Relaxed structures from a DFT study of these cases:
- solid Fe(C8H14NO)2 (C8H14NO has SMILES CC([O-])=CC(C)=NC(C)C); molecular crystal, 4 formula units per primitive cell
- gaseous Fe(C8H14NO)2 (C8H14NO has SMILES CC([O-])=CC(C)=NC(C)C); 4 formula units per primitive cell

They can include metastable forms, forms that only their symmetry keeps from distorting, and reference structures, such as a clean host or a free molecule. Many lattices were held, and may come from another functional.

The crystal (Fe(C8H14NO)2, net moment 16 μB), relaxed in rev-vdW-DF2 with the lattice free:
{"group": "Iba2", "cell": {"a": 10.599, "b": 15.598, "c": 20.265}, "sites": [["C", "8c", 0.0013, 0.2579, 0.1715], ["C", "8c", 0.0179, 0.321, 0.3882], ["C", "8c", 0.0454, 0.1775, 0.6385], ["C", "8c", 0.0818, 0.3005, 0.8464], ["C", "8c", 0.0883, 0.2511, 0.4237], ["C", "8c", 0.1325, 0.0984, 0.9914], ["C", "8c", 0.1475, 0.1812, 0.5955], ["C", "8c", 0.1602, 0.3574, 0.8095], ["C", "8c", 0.1614, 0.4329, 0.232], ["C", "8c", 0.1702, 0.0324, 0.8155], ["C", "8c", 0.1801, 0.3638, 0.0195], ["C", "8c", 0.182, 0.4237, 0.5674], ["C", "8c", 0.2029, 0.1131, 0.5585], ["C", "8c", 0.2239, 0.033, 0.0206], ["C", "8c", 0.2305, 0.4953, 0.7684], ["C", "8c", 0.2317, 0.1842, 0.2729], ["Fe", "4a", 0, 0, 0.107], ["Fe", "4b", 0, 0.5, 0.354], ["H", "8c", 0.0026, 0.2515, 0.7256], ["H", "8c", 0.0539, 0.3144, 0.6569], ["H", "8c", 0.056, 0.1869, 0.4088], ["H", "8c", 0.0627, 0.0671, 0.9591], ["H", "8c", 0.0758, 0.2571, 0.4776], ["H", "8c", 0.0807, 0.1336, 0.0301], ["H", "8c", 0.0904, 0.4588, 0.1978], ["H", "8c", 0.0991, 0.4049, 0.0322], ["H", "8c", 0.0992, 0.0691, 0.7874], ["H", "8c", 0.1009, 0.2692, 0.1583], ["H", "8c", 0.1047, 0.2324, 0.8424], ["H", "8c", 0.1128, 0.3895, 0.2667], ["H", "8c", 0.1159, 0.4707, 0.5887], ["H", "8c", 0.1212, 0.0189, 0.3428], ["H", "8c", 0.1269, 0.3749, 0.5407], ["H", "8c", 0.1398, 0.1566, 0.287], ["H", "8c", 0.153, 0.2969, 0.0288], ["H", "8c", 0.1854, 0.1455, 0.9618], ["H", "8c", 0.1902, 0.2561, 0.4136], ["H", "8c", 0.1918, 0.2438, 0.5899], ["H", "8c", 0.1955, 0.3709, 0.9659], ["H", "8c", 0.216, 0.075, 0.8518], ["H", "8c", 0.2206, 0.044, 0.2311], ["H", "8c", 0.2232, 0.4955, 0.4792], ["H", "8c", 0.2287, 0.2534, 0.283], ["H", "8c", 0.2295, 0.3948, 0.2032], ["H", "8c", 0.2336, 0.3929, 0.6083], ["H", "8c", 0.2403, 0.1754, 0.2192], ["N", "8c", 0.1405, 0.4415, 0.8059], ["N", "8c", 0.155, 0.0344, 0.5569], ["O", "8c", 0.0166, 0.1073, 0.1529], ["O", "8c", 0.0561, 0.3992, 0.4003]]}

A free molecule (16 C, 1 Fe, 28 H, 2 N and 2 O atoms, net moment 4 μB), relaxed in rev-vdW-DF2:
49
pbc="F F F"
H -2.965 -2.237 2.239
H 2.512 3 -1.869
H -1.229 -0.399 4.559
H -2.804 -1.213 4.303
H -2.664 0.569 4.187
H -0.668 3.599 -3.01
H 0.91 4.408 -2.757
H -0.459 4.697 -1.637
H -2.273 -3.621 -0.714
H -3.64 -2.547 -1.064
H -3.54 -3.37 0.507
H 4.231 0.319 -0.886
H 4.316 1.407 0.512
H 4.307 2.077 -1.134
H 0.741 -1.538 -2.023
H -0.018 -1.073 -3.571
H 0.315 0.164 -2.337
H -3.447 -0.396 -2.15
H -2.463 -0.339 -3.639
H -2.186 0.85 -2.329
H 1.47 -2.191 0.218
H 2.105 -2.447 1.866
H 0.548 -1.62 1.633
H 2.993 1.162 2.521
H 2.942 -0.469 3.248
H 1.425 0.434 2.951
H -1.669 -2.173 -2.144
H 3.33 -0.628 0.788
O -1.085 0.492 2.051
O -0.506 2.192 -0.751
C -2.337 -1.511 1.723
C 1.807 2.405 -1.29
C -1.839 -0.47 2.503
C 0.469 2.78 -1.384
C -2.177 -1.708 0.32
C 2.373 1.377 -0.48
N -1.404 -0.939 -0.443
N 1.644 0.535 0.247
C -2.162 -0.387 3.972
C 0.055 3.941 -2.251
C -2.95 -2.873 -0.27
C 3.888 1.291 -0.496
C -0.008 -0.878 -2.487
C -2.44 -0.199 -2.546
C 1.561 -1.742 1.218
C 2.429 0.217 2.555
C -1.401 -1.13 -1.907
C 2.315 -0.412 1.16
Fe -0.353 0.596 0.288
